Relaxed point defects in HfS2Ni (P3m1)

Each is one defect in a periodic cell, named by the atoms that it adds and removes. Nearby atoms may have rearranged, and its site needn't be the most stable one. Unless it was free, the lattice is the bulk crystal's, which may come from another functional.

One interstitial H atom (HHf14Ni14S28, charge +1), loosely relaxed in r2SCAN:
57
Lattice="1.8358 -9.5393 0 -7.3434 -6.3596 -5.7269 9.1792 -3.1798 -5.7269" pbc="T T T"
S 3.603 -16.98 -9.983
S 1.841 -13.773 -9.937
S -0.005 -10.625 -9.939
S 3.672 -10.535 -9.932
Ni 3.669 -14.861 -9.496
Ni 0.021 -14.849 -9.485
Ni 1.864 -11.641 -9.491
Ni -0.018 -8.513 -9.477
Ni 3.675 -8.293 -9.331
H 3.664 -7.036 -8.703
S 0.028 -14.84 -7.179
S 3.681 -14.842 -7.168
S 5.515 -11.66 -7.17
S -1.826 -11.65 -7.173
S 1.862 -11.644 -7.178
S -3.666 -8.477 -7.171
S -0.002 -8.487 -7.166
S 7.328 -8.474 -7.18
S 5.501 -5.305 -7.169
S 3.676 -8.522 -7.093
Hf -3.68 -12.689 -5.74
Hf 0.035 -12.696 -5.742
Hf 3.671 -12.715 -5.709
Hf 7.326 -12.724 -5.713
Hf 10.971 -12.714 -5.734
Hf 1.798 -9.551 -5.682
Hf 5.523 -9.557 -5.68
Hf -5.518 -9.528 -5.718
Hf -1.846 -9.531 -5.713
Hf 9.135 -9.51 -5.739
Hf -3.642 -6.358 -5.737
Hf 0.005 -6.362 -5.712
Hf 7.329 -6.353 -5.712
Hf 3.662 -6.348 -5.677
S -1.77 -13.805 -4.261
S -3.685 -10.597 -4.212
S -0.015 -10.63 -4.204
S 3.667 -10.626 -4.196
S 7.344 -10.617 -4.199
S -1.833 -7.444 -4.215
S 1.829 -7.442 -4.192
S 5.51 -7.442 -4.194
S 0.009 -4.258 -4.216
S 3.672 -4.254 -4.197
Ni -1.856 -11.687 -3.763
Ni -3.691 -8.464 -3.76
Ni 3.674 -8.498 -3.755
Ni -1.809 -5.327 -3.757
Ni 1.829 -11.678 -3.747
Ni 5.513 -11.674 -3.743
Ni -0.004 -8.507 -3.748
Ni 1.841 -5.314 -3.747
Ni 5.511 -5.318 -3.749
S -0.02 -8.477 -1.448
S 3.678 -8.48 -1.419
S 1.831 -5.279 -1.444
S 0.001 -2.116 -1.445

One interstitial H atom (HHf14Ni14S28, charge -1), relaxed in r2SCAN:
57
Lattice="1.8358 -9.5393 0 -7.3434 -6.3596 -5.7269 9.1792 -3.1798 -5.7269" pbc="T T T"
S 1.839 -13.779 -9.958
S -0.008 -10.621 -9.951
S 3.667 -16.966 -9.943
S 3.667 -10.613 -9.948
Ni 0.031 -14.858 -9.539
Ni 3.684 -14.844 -9.477
Ni 1.842 -11.66 -9.486
Ni 0.009 -8.489 -9.49
Ni 3.668 -8.489 -9.511
S 0.037 -14.853 -7.153
S 1.836 -11.661 -7.177
S -1.837 -11.616 -7.154
S -3.674 -8.47 -7.175
S -0.002 -8.473 -7.177
S 3.597 -8.513 -7.227
S 7.425 -8.511 -7.225
S 5.511 -5.19 -7.236
S 3.727 -14.855 -7.144
S 5.505 -11.58 -7.148
H 5.509 -7.399 -6.105
Hf -3.689 -12.7 -5.711
Hf -0.002 -12.708 -5.716
Hf 3.678 -12.705 -5.723
Hf 7.324 -12.676 -5.716
Hf -5.527 -9.529 -5.714
Hf -1.849 -9.509 -5.704
Hf 1.815 -9.541 -5.706
Hf 9.19 -9.534 -5.706
Hf 5.497 -9.352 -5.716
Hf -3.687 -6.354 -5.717
Hf 0.019 -6.354 -5.702
Hf 3.815 -6.426 -5.729
Hf 7.195 -6.424 -5.715
Hf 9.143 -3.196 -5.712
S -1.841 -13.788 -4.218
S -3.674 -10.597 -4.21
S 0.005 -10.604 -4.214
S 3.674 -10.609 -4.233
S 7.331 -10.611 -4.229
S -1.835 -7.422 -4.21
S 1.849 -7.417 -4.242
S 3.669 -4.255 -4.242
S 0.007 -4.248 -4.221
Ni -1.829 -11.664 -3.784
Ni 1.834 -11.677 -3.756
Ni 5.499 -11.672 -3.762
Ni 0.003 -8.479 -3.76
Ni 3.658 -8.495 -3.79
Ni -1.831 -5.297 -3.779
Ni 1.836 -5.296 -3.766
Ni 5.504 -5.3 -3.816
Ni -3.671 -8.472 -3.748
S 5.515 -7.442 -3.734
S 0.009 -8.471 -1.452
S 3.633 -8.493 -1.425
S 1.853 -5.293 -1.449
S -0.043 -2.146 -1.425

One interstitial H atom (HHf14Ni14S28, atomic moments summing to 0.9 μB), loosely relaxed in r2SCAN:
57
Lattice="1.8358 -9.5393 0 -7.3434 -6.3596 -5.7269 9.1792 -3.1798 -5.7269" pbc="T T T"
Hf 3.64 -19.054 -11.428
S 3.558 -16.98 -9.926
S 1.807 -13.763 -9.928
S -0.024 -10.628 -9.932
S 3.656 -10.538 -9.919
Ni -0.003 -14.853 -9.483
Ni 3.602 -14.828 -9.477
Ni 1.843 -11.631 -9.494
Ni -0.068 -8.527 -9.466
Ni 3.716 -8.178 -9.399
H 5.698 -16.13 -9.311
S 0.032 -14.863 -7.174
S 3.676 -14.843 -7.158
S -1.824 -11.673 -7.15
S 1.854 -11.656 -7.174
S 5.505 -11.648 -7.165
S -3.677 -8.5 -7.168
S -0.022 -8.513 -7.152
S 7.344 -8.483 -7.166
S 5.496 -5.307 -7.15
S 3.666 -8.491 -7.136
Hf -3.675 -12.714 -5.661
Hf 0.033 -12.726 -5.724
Hf 3.673 -12.719 -5.705
Hf 7.319 -12.719 -5.702
Hf -1.862 -9.56 -5.695
Hf 1.818 -9.55 -5.686
Hf -5.531 -9.531 -5.703
Hf 5.499 -9.536 -5.695
Hf 9.139 -9.526 -5.707
Hf -3.657 -6.374 -5.722
Hf 0.01 -6.385 -5.71
Hf 3.654 -6.364 -5.681
Hf 7.325 -6.353 -5.704
S -0.043 -10.666 -4.194
S -3.718 -10.561 -4.175
S 3.651 -10.62 -4.197
S 7.311 -10.616 -4.196
S -1.811 -7.487 -4.211
S 1.827 -7.459 -4.18
S 5.494 -7.444 -4.189
S -3.463 -4.362 -4.243
S 0.059 -4.262 -4.209
S 3.675 -4.258 -4.194
Ni -3.692 -8.428 -3.763
Ni -1.932 -11.786 -3.718
Ni 1.819 -11.686 -3.743
Ni 5.485 -11.678 -3.745
Ni 0.015 -8.547 -3.743
Ni 3.669 -8.505 -3.726
Ni -1.689 -5.398 -3.741
Ni 1.87 -5.341 -3.73
Ni 5.502 -5.327 -3.734
S -0.014 -8.484 -1.433
S 3.675 -8.476 -1.409
S 1.826 -5.299 -1.411
S -0.004 -2.102 -1.434
